Relaxed structures from a DFT study of acetylacetone (enol) adsorbed on bare monoclinic HfO2(001)

They can include metastable forms and reference structures, such as a clean host or a free molecule. Learned potentials proposed many of the starting structures, and made any amorphous part.

A slab (C5H8Hf32O66), relaxed in r2SCAN+rVV10 with the first 24 atoms held:
111
Lattice="10.179 0 0 0 10.3684 0 0 0 31" pbc="T T F"
O 4.043 3.686 5
O 9.132 3.686 5
O 4.043 8.87 5
O 9.132 8.87 5
O 1.29 1.035 5.263
O 6.38 1.035 5.263
O 1.29 6.219 5.263
O 6.38 6.219 5.263
Hf 2.806 4.949 5.895
Hf 7.896 4.949 5.895
Hf 2.806 10.133 5.895
Hf 7.896 10.133 5.895
Hf 0.106 2.399 6.099
Hf 5.196 2.399 6.099
Hf 0.106 7.583 6.099
Hf 5.196 7.583 6.099
O 1.55 3.67 6.667
O 6.64 3.67 6.667
O 1.55 8.854 6.667
O 6.64 8.854 6.667
O 3.633 1.3 6.998
O 8.723 1.3 6.998
O 3.633 6.484 6.998
O 8.723 6.484 6.998
O 3.926 3.971 7.575
O 9.015 3.959 7.609
O 3.927 9.142 7.585
O 9.01 9.156 7.596
O 0.88 1.587 7.975
O 5.97 1.59 7.966
O 0.881 6.764 7.998
O 5.966 6.784 7.98
Hf 2.475 2.799 8.456
Hf 7.551 2.802 8.48
Hf 2.462 8.002 8.473
Hf 7.553 7.994 8.473
Hf 4.764 0.221 8.807
Hf 9.818 0.255 8.815
Hf 4.734 5.43 8.809
Hf 9.851 5.4 8.838
O 6.336 4.203 9.275
O 6.309 9.321 9.329
O 1.2 9.353 9.299
O 1.196 4.099 9.353
O 3.219 1.308 9.694
O 8.262 1.286 9.7
O 3.183 6.501 9.733
O 8.299 6.492 9.727
O 3.607 3.866 10.134
O 8.701 3.855 10.247
O 3.557 9.031 10.182
O 8.666 9.033 10.21
O 5.608 1.04 10.582
O 5.55 6.223 10.643
O 0.483 1.065 10.652
O 0.454 6.161 10.691
Hf 2.053 4.893 11.142
Hf 7.141 4.983 11.082
Hf 2.023 10.116 11.089
Hf 7.157 10.181 11.119
Hf 4.39 2.414 11.396
Hf 4.26 7.53 11.49
Hf 9.403 7.557 11.467
Hf 9.526 2.458 11.558
O 6.014 3.565 11.882
O 0.754 8.806 11.962
O 5.711 8.993 12.029
O 0.874 3.659 12.196
O 2.898 1.233 12.268
O 8.035 1.289 12.331
O 7.813 6.524 12.336
O 2.8 6.34 12.363
O 3.34 3.799 12.758
O 3.091 9.001 12.834
O 8.178 9.141 12.886
O 8.294 3.965 13.002
O 5.309 1.529 13.193
O 5.131 6.752 13.288
O 0.239 1.545 13.362
O 0.031 6.724 13.354
Hf 2.023 2.44 13.822
Hf 6.726 2.812 13.803
Hf 6.599 8.021 13.769
Hf 4.249 10.364 13.829
Hf 1.522 7.998 13.863
Hf 9.079 0.269 14.036
Hf 3.874 5.35 14.092
Hf 8.759 5.637 14.105
O 5.612 4.239 14.588
O 0.308 9.321 14.722
O 2.966 1.014 14.849
O 5.587 9.328 14.816
O 7.857 1.531 14.939
O 2.736 6.825 14.912
O 7.627 6.898 15.017
O 2.671 3.953 15.188
O 9.693 4.843 15.684
H 0.148 3.238 15.763
O 0.963 2.693 15.855
C 1.98 3.609 16.396
C 0.215 5.345 16.735
H 9.776 7.386 16.712
H 3.283 1.956 16.823
C 1.372 4.776 17.087
C 2.891 2.837 17.321
C 9.798 6.534 17.4
H 3.713 3.488 17.62
H 8.761 6.336 17.68
H 1.93 5.191 17.914
H 2.334 2.541 18.21
H 0.194 6.813 18.28

A slab (C5H8Hf32O66), relaxed in r2SCAN+rVV10 with the first 24 atoms held:
111
Lattice="10.179 0 0 0 10.3684 0 0 0 31" pbc="T T F"
O 4.043 3.686 5
O 9.132 3.686 5
O 4.043 8.87 5
O 9.132 8.87 5
O 1.29 1.035 5.263
O 6.38 1.035 5.263
O 1.29 6.219 5.263
O 6.38 6.219 5.263
Hf 2.806 4.949 5.895
Hf 7.896 4.949 5.895
Hf 2.806 10.133 5.895
Hf 7.896 10.133 5.895
Hf 0.106 2.399 6.099
Hf 5.196 2.399 6.099
Hf 0.106 7.583 6.099
Hf 5.196 7.583 6.099
O 1.55 3.67 6.667
O 6.64 3.67 6.667
O 1.55 8.854 6.667
O 6.64 8.854 6.667
O 3.633 1.3 6.998
O 8.723 1.3 6.998
O 3.633 6.484 6.998
O 8.723 6.484 6.998
O 3.926 3.966 7.581
O 9.019 3.965 7.585
O 3.924 9.153 7.599
O 9.022 9.155 7.585
O 0.874 1.599 7.987
O 5.953 1.607 8.002
O 0.875 6.783 7.985
O 5.96 6.791 7.992
Hf 2.469 2.809 8.466
Hf 7.561 2.809 8.465
Hf 2.459 8.004 8.478
Hf 7.561 7.999 8.461
Hf 4.747 0.23 8.833
Hf 9.836 0.238 8.821
Hf 4.747 5.415 8.808
Hf 9.833 5.419 8.816
O 1.218 4.156 9.297
O 6.334 4.186 9.271
O 1.236 9.378 9.288
O 6.337 9.377 9.273
O 3.181 1.307 9.748
O 8.282 1.316 9.727
O 3.188 6.488 9.726
O 8.284 6.503 9.724
O 3.591 3.833 10.168
O 8.684 3.859 10.191
O 3.585 9.031 10.213
O 8.693 9.047 10.18
O 0.469 6.202 10.632
O 0.47 1.026 10.667
O 5.523 0.967 10.692
O 5.528 6.151 10.659
Hf 7.119 4.923 11.104
Hf 2.071 4.964 11.084
Hf 7.146 10.132 11.1
Hf 2.061 10.157 11.123
Hf 9.419 7.566 11.445
Hf 4.281 2.357 11.489
Hf 9.427 2.401 11.48
Hf 4.316 7.536 11.482
O 5.926 3.512 11.898
O 5.929 8.742 11.894
O 0.841 8.776 11.924
O 0.789 3.681 12.003
O 7.951 1.237 12.339
O 7.904 6.435 12.33
O 2.847 1.202 12.417
O 2.809 6.42 12.356
O 3.157 3.919 12.792
O 8.235 3.902 12.866
O 3.202 9.039 12.928
O 8.272 9.082 12.869
O 0.139 1.618 13.325
O 0.105 6.718 13.263
O 5.199 6.716 13.292
O 5.169 1.547 13.37
Hf 6.728 7.911 13.75
Hf 6.704 2.777 13.796
Hf 1.582 7.964 13.803
Hf 1.546 2.995 13.871
Hf 9.077 0.264 14.002
Hf 8.993 5.453 14.006
Hf 4.069 0.095 14.074
Hf 3.92 5.381 14.069
O 5.64 4.225 14.581
O 0.383 9.336 14.642
O 5.632 9.337 14.602
O 0.231 4.19 14.701
O 7.841 1.488 14.943
O 2.756 6.792 14.924
O 2.467 1.332 14.991
O 7.819 6.713 14.961
O 2.935 3.917 15.349
O 3.697 0.018 16.246
C 2.69 1.154 16.355
C 3.375 3.566 16.56
H 1.134 10.059 16.617
H 4.452 0.11 16.842
H 4.868 5.044 16.863
C 3.308 2.31 17.043
C 1.489 0.604 17.09
H 0.697 1.357 17.063
C 3.95 4.695 17.351
H 3.243 5.526 17.375
H 1.743 0.422 18.135
H 3.6 2.149 18.074
H 4.204 4.39 18.364

A slab (C5H8Hf32O66), relaxed in r2SCAN+rVV10 with the first 24 atoms held:
111
Lattice="10.179 0 0 0 10.3684 0 0 0 31" pbc="T T F"
O 4.043 3.686 5
O 9.132 3.686 5
O 4.043 8.87 5
O 9.132 8.87 5
O 1.29 1.035 5.263
O 6.38 1.035 5.263
O 1.29 6.219 5.263
O 6.38 6.219 5.263
Hf 2.806 4.949 5.895
Hf 7.896 4.949 5.895
Hf 2.806 10.133 5.895
Hf 7.896 10.133 5.895
Hf 0.106 2.399 6.099
Hf 5.196 2.399 6.099
Hf 0.106 7.583 6.099
Hf 5.196 7.583 6.099
O 1.55 3.67 6.667
O 6.64 3.67 6.667
O 1.55 8.854 6.667
O 6.64 8.854 6.667
O 3.633 1.3 6.998
O 8.723 1.3 6.998
O 3.633 6.484 6.998
O 8.723 6.484 6.998
O 3.921 3.963 7.612
O 9.017 3.971 7.576
O 9.017 9.142 7.585
O 3.92 9.155 7.597
O 0.882 1.592 7.97
O 5.972 1.585 7.97
O 0.877 6.781 7.981
O 5.97 6.766 7.993
Hf 2.456 2.812 8.484
Hf 7.563 2.801 8.454
Hf 2.462 7.995 8.473
Hf 7.555 7.997 8.473
Hf 9.856 0.221 8.806
Hf 4.729 0.256 8.813
Hf 4.755 5.41 8.836
Hf 9.828 5.426 8.815
O 6.283 4.109 9.336
O 1.239 4.195 9.297
O 1.222 9.325 9.325
O 6.295 9.354 9.293
O 3.194 1.317 9.71
O 8.308 1.304 9.696
O 3.206 6.505 9.732
O 8.277 6.496 9.734
O 8.688 3.859 10.134
O 8.657 9.022 10.186
O 3.575 9.052 10.215
O 3.6 3.877 10.262
O 0.51 1.027 10.592
O 5.585 1.071 10.637
O 0.466 6.221 10.65
O 5.553 6.179 10.674
Hf 7.131 4.89 11.13
Hf 2.05 4.987 11.118
Hf 7.13 10.128 11.074
Hf 2.047 10.154 11.136
Hf 9.465 2.409 11.401
Hf 4.404 2.428 11.521
Hf 9.355 7.521 11.499
Hf 4.326 7.57 11.461
O 0.891 3.58 11.913
O 5.851 8.847 11.955
O 0.662 8.915 12.026
O 5.921 3.657 12.143
O 7.967 1.244 12.277
O 2.935 1.26 12.317
O 7.883 6.336 12.363
O 2.776 6.507 12.353
O 8.394 3.783 12.757
O 8.2 9.039 12.846
O 3.084 9.12 12.918
O 3.145 3.977 13.051
O 0.217 1.502 13.184
O 5.282 1.563 13.346
O 0.033 6.706 13.306
O 5.165 6.784 13.304
Hf 7.043 2.452 13.776
Hf 1.545 2.861 13.842
Hf 1.536 7.939 13.791
Hf 9.33 0.016 13.893
Hf 6.595 8.084 13.863
Hf 3.925 0.298 14.032
Hf 8.857 5.382 14.092
Hf 3.832 5.597 14.117
O 0.306 4.179 14.646
O 5.385 9.394 14.727
O 0.509 9.284 14.8
O 8.064 1.119 14.878
O 2.655 1.52 14.918
O 7.823 6.932 14.92
O 7.204 4.178 14.957
O 2.595 6.772 15.017
O 5.031 4.822 15.485
C 6.204 4.223 15.996
H 6.75 2.105 16.43
C 5.906 2.784 16.358
H 3.965 4.093 16.815
H 6.939 6.049 16.86
C 4.768 2.409 16.999
H 5.293 0.345 17.212
O 3.752 3.244 17.246
C 6.726 5.028 17.173
H 3.541 0.709 17.287
C 4.541 1.052 17.561
H 7.638 4.564 17.553
H 5.981 5.028 17.97
H 4.574 1.1 18.652

A slab (C5H8Hf32O66), relaxed in r2SCAN+rVV10 with the first 24 atoms held:
111
Lattice="10.179 0 0 0 10.3684 0 0 0 31" pbc="T T F"
O 4.043 3.686 5
O 9.132 3.686 5
O 4.043 8.87 5
O 9.132 8.87 5
O 1.29 1.035 5.263
O 6.38 1.035 5.263
O 1.29 6.219 5.263
O 6.38 6.219 5.263
Hf 2.806 4.949 5.895
Hf 7.896 4.949 5.895
Hf 2.806 10.133 5.895
Hf 7.896 10.133 5.895
Hf 0.106 2.399 6.099
Hf 5.196 2.399 6.099
Hf 0.106 7.583 6.099
Hf 5.196 7.583 6.099
O 1.55 3.67 6.667
O 6.64 3.67 6.667
O 1.55 8.854 6.667
O 6.64 8.854 6.667
O 3.633 1.3 6.998
O 8.723 1.3 6.998
O 3.633 6.484 6.998
O 8.723 6.484 6.998
O 3.924 3.964 7.598
O 9.023 3.969 7.563
O 9.017 9.143 7.585
O 3.923 9.16 7.6
O 0.878 1.591 7.97
O 5.963 1.591 7.989
O 0.879 6.78 7.986
O 5.964 6.774 7.995
Hf 7.573 2.795 8.45
Hf 2.465 2.803 8.473
Hf 2.466 7.995 8.475
Hf 7.554 7.997 8.47
Hf 4.731 0.249 8.829
Hf 9.853 0.221 8.81
Hf 4.752 5.407 8.829
Hf 9.833 5.416 8.81
O 6.299 4.124 9.313
O 1.239 4.18 9.293
O 1.226 9.329 9.316
O 6.301 9.36 9.297
O 3.183 1.3 9.71
O 8.302 1.296 9.7
O 3.191 6.489 9.742
O 8.269 6.485 9.728
O 8.704 3.848 10.105
O 3.609 3.859 10.213
O 3.579 9.028 10.212
O 8.65 9.016 10.183
O 0.517 1.025 10.597
O 5.56 1.046 10.698
O 0.444 6.196 10.661
O 5.534 6.165 10.674
Hf 7.155 4.912 11.091
Hf 2.062 4.973 11.104
Hf 7.12 10.108 11.09
Hf 2.066 10.159 11.122
Hf 9.499 2.419 11.402
Hf 4.388 2.468 11.532
Hf 4.3 7.536 11.485
Hf 9.352 7.527 11.49
O 0.913 3.573 11.928
O 5.837 8.801 11.947
O 0.656 8.924 11.986
O 5.955 3.65 12.094
O 7.985 1.247 12.281
O 2.949 1.266 12.324
O 7.842 6.377 12.357
O 2.711 6.504 12.378
O 8.412 3.828 12.679
O 3.178 3.988 12.916
O 3.067 9.121 12.892
O 8.172 9.056 12.859
O 0.208 1.543 13.234
O 5.104 6.717 13.334
O 0.003 6.751 13.304
O 5.253 1.686 13.473
Hf 7.06 2.524 13.703
Hf 1.452 8.044 13.782
Hf 6.584 8 13.847
Hf 9.232 0.104 13.913
Hf 1.615 2.878 13.877
Hf 3.951 0.267 14.007
Hf 8.869 5.375 14.057
Hf 3.639 5.628 14.153
O 0.242 4.157 14.599
O 5.401 9.352 14.697
O 0.391 9.335 14.804
O 7.974 1.212 14.902
O 2.63 1.365 14.925
O 7.785 6.858 14.949
O 7.257 4.153 14.959
O 2.505 6.907 15.024
H 6.574 4.737 15.34
O 2.826 4.066 15.476
O 5.04 5.496 15.763
C 2.782 4.032 16.764
H 1.885 2.155 17.05
H 0.758 3.501 16.972
C 4.825 5.368 17.029
C 1.726 3.189 17.375
C 3.709 4.721 17.549
H 6.846 5.488 17.654
H 5.98 7.001 17.7
C 5.882 5.934 17.913
H 1.729 3.248 18.46
H 3.608 4.656 18.622
H 5.671 5.778 18.968

A slab (C5H8Hf32O66), relaxed in r2SCAN+rVV10 with the first 24 atoms held:
111
Lattice="10.179 0 0 0 10.3684 0 0 0 31" pbc="T T F"
O 4.043 3.686 5
O 9.132 3.686 5
O 4.043 8.87 5
O 9.132 8.87 5
O 1.29 1.035 5.263
O 6.38 1.035 5.263
O 1.29 6.219 5.263
O 6.38 6.219 5.263
Hf 2.806 4.949 5.895
Hf 7.896 4.949 5.895
Hf 2.806 10.133 5.895
Hf 7.896 10.133 5.895
Hf 0.106 2.399 6.099
Hf 5.196 2.399 6.099
Hf 0.106 7.583 6.099
Hf 5.196 7.583 6.099
O 1.55 3.67 6.667
O 6.64 3.67 6.667
O 1.55 8.854 6.667
O 6.64 8.854 6.667
O 3.633 1.3 6.998
O 8.723 1.3 6.998
O 3.633 6.484 6.998
O 8.723 6.484 6.998
O 3.934 3.969 7.563
O 9.014 3.964 7.598
O 3.927 9.144 7.585
O 9.012 9.16 7.6
O 0.873 1.591 7.989
O 5.968 1.591 7.971
O 0.875 6.774 7.995
O 5.968 6.78 7.986
Hf 2.484 2.795 8.45
Hf 7.555 2.803 8.473
Hf 2.464 7.997 8.47
Hf 7.555 7.995 8.475
Hf 4.763 0.221 8.81
Hf 9.821 0.249 8.829
Hf 4.744 5.416 8.81
Hf 9.841 5.408 8.829
O 1.209 4.125 9.313
O 6.328 4.18 9.293
O 6.315 9.329 9.316
O 1.212 9.36 9.297
O 3.213 1.296 9.7
O 8.272 1.3 9.709
O 3.179 6.486 9.728
O 8.28 6.489 9.742
O 3.615 3.848 10.105
O 8.698 3.859 10.213
O 3.56 9.016 10.183
O 8.668 9.028 10.212
O 5.606 1.025 10.597
O 0.471 1.046 10.698
O 0.445 6.165 10.674
O 5.533 6.196 10.661
Hf 2.065 4.912 11.091
Hf 7.151 4.973 11.104
Hf 2.03 10.109 11.09
Hf 7.156 10.16 11.121
Hf 4.409 2.419 11.402
Hf 9.477 2.468 11.532
Hf 4.262 7.527 11.49
Hf 9.39 7.537 11.485
O 6.002 3.573 11.928
O 0.747 8.801 11.947
O 5.745 8.924 11.985
O 0.865 3.65 12.094
O 2.895 1.247 12.281
O 8.038 1.266 12.324
O 2.753 6.377 12.357
O 7.8 6.505 12.378
O 3.322 3.828 12.679
O 8.268 3.988 12.916
O 3.082 9.056 12.859
O 8.156 9.121 12.892
O 5.297 1.543 13.234
O 0.014 6.717 13.334
O 5.092 6.751 13.304
O 0.163 1.686 13.473
Hf 1.97 2.525 13.703
Hf 1.494 8 13.848
Hf 6.541 8.045 13.782
Hf 4.142 0.105 13.913
Hf 6.704 2.878 13.877
Hf 9.041 0.267 14.007
Hf 3.779 5.376 14.057
Hf 8.729 5.628 14.153
O 5.331 4.157 14.599
O 0.311 9.352 14.697
O 5.48 9.335 14.804
O 2.884 1.212 14.902
O 7.72 1.365 14.925
O 2.696 6.859 14.949
O 2.166 4.154 14.958
O 7.594 6.908 15.024
H 1.484 4.738 15.341
O 7.915 4.066 15.476
O 10.127 5.501 15.765
C 7.87 4.034 16.764
H 5.846 3.501 16.972
C 9.909 5.376 17.03
H 6.974 2.157 17.05
C 6.814 3.191 17.376
C 8.793 4.728 17.549
H 1.751 5.525 17.648
H 0.859 7.022 17.711
C 0.781 5.951 17.915
H 6.817 3.25 18.461
H 8.69 4.665 18.622
H 0.576 5.785 18.97
